Relaxed structures from a DFT study of Zr(NMe2)4 adsorbed on bare CoSi2(111), ending in a Si-Co-Si trilayer

They can include metastable forms and reference structures, such as a clean host or a free molecule. Learned potentials proposed many of the starting structures, and made any amorphous part.

A slab (C8Co27H24N4Si54Zr), relaxed in r2SCAN+rVV10 with the first 27 atoms held:
118
Lattice="11.2586 0 0 -5.6293 9.7502 0 0 0 32" pbc="T T F"
Si 0 0 5
Si 3.753 0 5
Si 7.506 0 5
Si -1.876 3.25 5
Si 1.876 3.25 5
Si 5.629 3.25 5
Si -3.753 6.5 5
Si 0 6.5 5
Si 3.753 6.5 5
Co 0 2.167 5.766
Co 3.753 2.167 5.766
Co 7.506 2.167 5.766
Co -1.876 5.417 5.766
Co 1.876 5.417 5.766
Co 5.629 5.417 5.766
Co -3.753 8.667 5.766
Co 0 8.667 5.766
Co 3.753 8.667 5.766
Si 1.876 1.083 6.532
Si 5.629 1.083 6.532
Si 9.382 1.083 6.532
Si 0 4.333 6.532
Si 3.753 4.333 6.532
Si 7.506 4.333 6.532
Si -1.876 7.583 6.532
Si 1.876 7.583 6.532
Si 5.629 7.583 6.532
Si -0.015 2.172 8.044
Si 3.774 2.172 8.045
Si 7.509 2.17 8.039
Si -1.88 5.41 8.04
Si 1.88 5.419 8.049
Si 5.638 5.411 8.04
Si -3.75 8.65 8.042
Si 0.008 8.663 8.049
Si 3.753 8.664 8.048
Co 1.881 1.083 8.804
Co -0.002 4.338 8.844
Co 3.762 4.338 8.845
Co 7.51 4.329 8.841
Co -1.868 7.572 8.842
Co 1.881 7.583 8.84
Co 5.63 7.574 8.844
Co 5.648 1.078 8.851
Co 9.373 1.079 8.851
Si 1.88 3.254 9.542
Si -1.867 9.745 9.535
Si 5.628 9.746 9.539
Si 5.639 3.247 9.622
Si 9.381 3.248 9.622
Si -3.748 6.49 9.617
Si 0.008 6.499 9.62
Si 3.756 6.499 9.62
Si 1.882 9.74 9.646
Si 1.884 1.081 11.075
Si 7.514 4.324 11.124
Si 0.002 4.361 11.145
Si 3.767 4.36 11.146
Si -1.846 7.562 11.145
Si 1.884 7.58 11.118
Si 5.614 7.562 11.145
Si 5.674 1.06 11.158
Si 9.354 1.06 11.156
Co 0.021 0.005 11.803
Co 3.745 0.005 11.8
Co 1.883 3.237 11.811
Co -1.871 3.241 11.912
Co 5.636 3.241 11.914
Co -3.747 6.502 11.907
Co 0.058 6.526 11.945
Co 3.707 6.525 11.947
Co 1.883 9.672 11.989
Si 0.015 2.162 12.438
Si 3.747 2.162 12.44
Si -1.881 5.411 12.52
Si 5.643 5.412 12.523
Si -3.748 8.677 12.46
Si 7.512 2.158 12.558
Si 1.881 5.343 12.647
Si -0.085 8.69 12.656
Si 3.85 8.688 12.656
Zr 1.883 7.601 14.429
H -0.201 4.911 14.485
H 3.954 4.881 14.48
N 1.879 5.272 14.514
N -0.152 8.716 14.519
N 3.918 8.714 14.52
H 6.098 0.989 14.673
H 8.943 0.992 14.667
H 4.356 0.723 14.826
H 10.683 0.711 14.827
H -1.111 6.847 14.776
H 4.851 6.834 14.79
H -2.157 8.245 15.017
H 5.922 8.219 15.001
C 5.341 0.321 15.085
C 9.693 0.319 15.084
H 0.77 3.567 15.082
H 2.966 3.556 15.092
C 3.084 4.644 15.092
C 0.668 4.656 15.092
C 4.907 7.848 15.184
C -1.146 7.856 15.184
H 0.492 4.992 16.114
H 3.268 4.985 16.111
H 5.426 0.286 16.171
H 9.604 0.287 16.169
H -0.936 7.825 16.257
H 4.71 7.834 16.26
H 1.888 9.653 16.351
N 1.886 7.54 16.523
C 1.887 8.867 17.108
H 1.884 5.564 17.28
C 1.885 6.595 17.616
H 1.004 9.028 17.746
H 2.772 9.026 17.744
H 1.002 6.734 18.26
H 2.768 6.733 18.26

A slab (C8Co27H24N4Si54Zr), relaxed in r2SCAN+rVV10 with the first 27 atoms held:
118
Lattice="11.2586 0 0 -5.6293 9.7502 0 0 0 32" pbc="T T F"
Si 0 0 5
Si 3.753 0 5
Si 7.506 0 5
Si -1.876 3.25 5
Si 1.876 3.25 5
Si 5.629 3.25 5
Si -3.753 6.5 5
Si 0 6.5 5
Si 3.753 6.5 5
Co 0 2.167 5.766
Co 3.753 2.167 5.766
Co 7.506 2.167 5.766
Co -1.876 5.417 5.766
Co 1.876 5.417 5.766
Co 5.629 5.417 5.766
Co -3.753 8.667 5.766
Co 0 8.667 5.766
Co 3.753 8.667 5.766
Si 1.876 1.083 6.532
Si 5.629 1.083 6.532
Si 9.382 1.083 6.532
Si 0 4.333 6.532
Si 3.753 4.333 6.532
Si 7.506 4.333 6.532
Si -1.876 7.583 6.532
Si 1.876 7.583 6.532
Si 5.629 7.583 6.532
Si 3.756 2.15 8.042
Si 0 2.165 8.048
Si 7.514 2.163 8.049
Si -1.873 5.421 8.039
Si 1.861 5.422 8.044
Si 5.651 5.422 8.045
Si -3.744 8.662 8.04
Si -0.003 8.66 8.04
Si 3.756 8.669 8.049
Co 1.877 1.074 8.843
Co 5.638 1.072 8.843
Co 9.387 1.083 8.84
Co 3.757 4.333 8.804
Co -1.873 7.58 8.841
Co 1.875 7.588 8.844
Co 5.639 7.588 8.845
Co -0.009 4.329 8.851
Co 7.525 4.328 8.851
Si 1.876 3.246 9.538
Si 5.639 3.245 9.535
Si 3.757 6.505 9.542
Si 0.003 -0.001 9.62
Si 7.514 -0.001 9.62
Si -1.871 3.24 9.647
Si -3.743 6.498 9.623
Si -0.001 6.498 9.622
Si -1.872 9.741 9.617
Si 1.861 1.063 11.144
Si 5.661 1.063 11.145
Si 9.39 1.081 11.117
Si 3.761 4.332 11.075
Si -1.868 7.575 11.125
Si 1.879 7.611 11.145
Si 5.643 7.611 11.146
Si -0.029 4.311 11.156
Si 7.551 4.311 11.158
Co 1.898 3.257 11.802
Co 5.622 3.256 11.799
Co 3.76 6.489 11.812
Co 3.759 0.003 11.907
Co 7.564 0.026 11.946
Co 11.212 0.027 11.947
Co -3.746 6.492 11.914
Co 0.006 6.492 11.912
Co 9.389 3.173 11.99
Si 1.892 5.414 12.438
Si 5.624 5.413 12.44
Si 3.758 2.178 12.459
Si -3.739 8.663 12.522
Si -0.004 8.662 12.521
Si -1.871 5.409 12.558
Si 3.759 8.594 12.648
Si 0.098 2.19 12.656
Si 7.42 2.19 12.656
Zr 9.389 1.105 14.429
N 0.167 2.217 14.52
N 7.351 2.217 14.519
H 5.835 8.142 14.482
H 1.68 8.153 14.488
N 3.759 8.525 14.516
H -0.438 4.246 14.666
H 7.965 4.243 14.67
H 1.105 0.339 14.788
H 6.4 0.344 14.78
H 1.302 3.965 14.826
H 6.224 3.969 14.826
H 2.17 1.726 15.005
H 5.347 1.738 15.012
C 0.312 3.572 15.083
C 7.211 3.572 15.084
H 2.658 6.816 15.09
H 4.852 6.814 15.095
C 2.551 7.905 15.095
C 4.965 7.902 15.094
C 1.155 1.352 15.185
C 6.36 1.355 15.184
H 2.374 8.244 16.116
H 5.149 8.246 16.113
H 0.222 3.542 16.169
H 7.298 3.539 16.17
H 0.955 1.335 16.26
H 6.566 1.329 16.258
H 9.391 3.159 16.345
N 9.39 1.046 16.523
C 9.392 2.375 17.104
H 3.761 8.822 17.284
C 9.394 0.103 17.618
H -0.982 2.537 17.739
H 8.509 2.538 17.742
H 8.515 0.246 18.267
H 10.281 0.242 18.258

A slab (C8Co27H24N4Si54Zr), relaxed in rev-vdW-DF2 with the first 27 atoms held:
118
Lattice="11.3464 0 0 -5.6732 9.8263 0 0 0 32.2496" pbc="T T F"
Si 0 0 5.039
Si 3.782 0 5.039
Si 7.564 0 5.039
Si -1.891 3.275 5.039
Si 1.891 3.275 5.039
Si 5.673 3.275 5.039
Si -3.782 6.551 5.039
Si 0 6.551 5.039
Si 3.782 6.551 5.039
Co 0 2.184 5.811
Co 3.782 2.184 5.811
Co 7.565 2.184 5.811
Co -1.891 5.459 5.811
Co 1.891 5.459 5.811
Co 5.673 5.459 5.811
Co -3.782 8.735 5.811
Co 0 8.735 5.811
Co 3.782 8.735 5.811
Si 1.891 1.091 6.583
Si 5.673 1.091 6.583
Si 9.455 1.091 6.583
Si 0 4.367 6.583
Si 3.782 4.367 6.583
Si 7.564 4.367 6.583
Si -1.891 7.642 6.583
Si 1.891 7.642 6.583
Si 5.673 7.642 6.583
Si -0.016 2.189 8.107
Si 3.805 2.19 8.108
Si 7.568 2.189 8.101
Si -1.895 5.453 8.102
Si 1.894 5.46 8.114
Si 5.684 5.454 8.102
Si -3.779 8.718 8.105
Si 0.006 8.733 8.113
Si 3.784 8.734 8.113
Co 1.896 1.093 8.87
Co 5.693 1.088 8.922
Co 9.445 1.089 8.922
Co -0.003 4.372 8.915
Co 3.794 4.372 8.916
Co 7.569 4.364 8.912
Co -1.883 7.631 8.913
Co 1.897 7.643 8.908
Co 5.675 7.633 8.914
Si 1.896 3.279 9.624
Si -5.672 9.823 9.622
Si -1.883 9.822 9.62
Si 5.685 3.274 9.707
Si 9.454 3.274 9.707
Si -3.777 6.542 9.702
Si 0.006 6.55 9.702
Si 3.788 6.55 9.702
Si 1.897 9.819 9.728
Si 1.899 1.096 11.163
Si 5.721 1.072 11.249
Si 9.424 1.072 11.247
Si -0.002 4.399 11.236
Si 3.801 4.399 11.237
Si 7.573 4.361 11.217
Si -1.862 7.622 11.235
Si 1.899 7.639 11.201
Si 5.661 7.622 11.234
Co 0.021 0.009 11.902
Co 3.775 0.008 11.899
Co 1.898 3.274 11.909
Co -1.886 3.268 12.013
Co 5.682 3.268 12.014
Co -3.776 6.555 12.009
Co 0.063 6.584 12.047
Co 3.732 6.585 12.048
Co 1.898 9.739 12.092
Si 0.02 2.182 12.573
Si 3.772 2.182 12.575
Si -3.777 8.75 12.598
Si 7.57 2.175 12.69
Si -1.894 5.456 12.656
Si 5.686 5.457 12.657
Si 1.897 5.396 12.767
Si -0.087 8.76 12.771
Si 3.88 8.761 12.771
H -0.199 4.995 14.636
H 3.993 5.005 14.644
Zr 1.897 7.675 14.557
N -0.148 8.792 14.647
N 3.941 8.793 14.648
N 1.896 5.33 14.651
H 6.193 0.985 14.799
H 8.943 0.984 14.803
H 4.43 0.758 14.925
H 10.707 0.76 14.923
H -1.151 6.932 14.879
H 4.951 6.936 14.875
H 0.776 3.592 15.129
H 3.024 3.595 15.126
H -2.171 8.362 15.15
C 5.409 0.33 15.206
C 9.73 0.33 15.207
C 0.686 4.689 15.212
C 3.107 4.693 15.214
H 5.964 8.369 15.154
C -1.16 7.943 15.307
C 4.955 7.945 15.308
H 5.474 0.302 16.302
H 9.668 0.302 16.303
H 0.532 4.957 16.266
H 3.255 4.957 16.271
H -0.948 7.889 16.388
H 4.74 7.886 16.388
H 1.898 9.783 16.544
N 1.896 7.655 16.664
C 1.898 8.972 17.283
H 1.89 5.653 17.38
C 1.894 6.683 17.74
H 1.008 9.116 17.932
H 2.788 9.114 17.931
H 1.006 6.812 18.394
H 2.785 6.806 18.392

A slab (C8Co27H24N4Si54Zr), relaxed in vdW-DF2 with the first 27 atoms held:
118
Lattice="11.6053 0 0 -5.8027 10.0505 0 0 0 32.9856" pbc="T T F"
Si 0 0 5.154
Si 3.869 0 5.154
Si 7.737 0 5.154
Si -1.934 3.35 5.154
Si 1.934 3.35 5.154
Si 5.802 3.35 5.154
Si -3.869 6.7 5.154
Si 0 6.7 5.154
Si 3.869 6.7 5.154
Co 0 2.234 5.944
Co 3.869 2.234 5.944
Co 7.737 2.234 5.944
Co -1.934 5.584 5.944
Co 1.934 5.584 5.944
Co 5.802 5.584 5.944
Co -3.869 8.934 5.944
Co 0 8.934 5.944
Co 3.869 8.934 5.944
Si 1.934 1.116 6.733
Si 5.802 1.116 6.733
Si 9.671 1.116 6.733
Si 0 4.466 6.733
Si 3.869 4.466 6.733
Si 7.737 4.466 6.733
Si -1.934 7.817 6.733
Si 1.934 7.817 6.733
Si 5.802 7.817 6.733
Si -0.018 2.238 8.294
Si 3.898 2.238 8.296
Si 7.743 2.238 8.281
Si -1.934 5.576 8.281
Si 1.939 5.579 8.292
Si 5.813 5.577 8.281
Si -3.864 8.916 8.294
Si 0.009 8.928 8.293
Si 3.872 8.928 8.291
Co 1.94 1.12 9.082
Co 5.832 1.103 9.136
Co 9.656 1.104 9.134
Co 0.001 4.475 9.124
Co 3.88 4.475 9.124
Co 7.743 4.464 9.111
Co -1.917 7.803 9.126
Co 1.942 7.811 9.089
Co 5.799 7.804 9.126
Si 5.817 3.348 9.921
Si 9.669 3.348 9.921
Si 1.94 3.355 9.874
Si -3.862 6.689 9.919
Si -5.799 10.046 9.856
Si -1.926 10.046 9.852
Si 0.01 6.697 9.962
Si 3.874 6.696 9.962
Si 1.942 10.033 9.989
Si 1.946 1.125 11.445
Si 1.946 7.8 11.398
Si 5.874 1.085 11.532
Si 9.627 1.085 11.528
Si -0.005 4.504 11.511
Si 3.9 4.503 11.51
Si 7.751 4.458 11.476
Si -1.892 7.781 11.517
Si 5.785 7.781 11.515
Co 0.014 0.001 12.192
Co 3.876 0.001 12.187
Co 1.945 3.369 12.219
Co 5.823 3.335 12.266
Co 9.674 3.335 12.265
Co -3.858 6.695 12.265
Co 0.099 6.744 12.374
Co 3.79 6.743 12.376
Co 1.946 9.905 12.422
Si 0.028 2.231 12.892
Si 3.855 2.232 12.892
Si -3.861 8.947 12.906
Si 7.746 2.204 13.008
Si -1.927 5.576 12.974
Si 5.808 5.577 12.974
Si -0.096 8.953 13.148
Si 1.941 5.521 13.173
Si 3.982 8.952 13.151
Zr 1.942 7.864 14.992
N 1.939 5.452 15.094
N -0.165 8.997 15.057
N 4.051 8.995 15.061
H -0.177 5.182 15.185
H 4.054 5.174 15.186
H 6.342 0.96 15.26
H 9.157 0.961 15.264
H 5.098 7.146 15.312
H -1.217 7.151 15.309
H 4.584 0.778 15.356
H 10.914 0.772 15.357
H 0.759 3.717 15.498
H 3.112 3.714 15.508
C 5.54 0.326 15.639
C 9.956 0.324 15.642
H -2.2 8.592 15.591
H 6.084 8.584 15.592
C 0.717 4.798 15.671
C 3.159 4.796 15.675
C 5.089 8.148 15.736
C -1.205 8.153 15.733
H 5.591 0.28 16.726
H 9.907 0.278 16.73
H 0.641 4.978 16.744
H 3.235 4.981 16.747
H -0.986 8.092 16.803
H 4.871 8.087 16.806
H 7.75 0.001 17.073
N 1.94 7.914 17.138
H 1.929 5.899 17.827
C 1.945 9.236 17.793
C 1.934 6.91 18.212
H 1.06 9.365 18.437
H 2.83 9.359 18.437
H 1.049 7.027 18.858
H 2.819 7.019 18.859
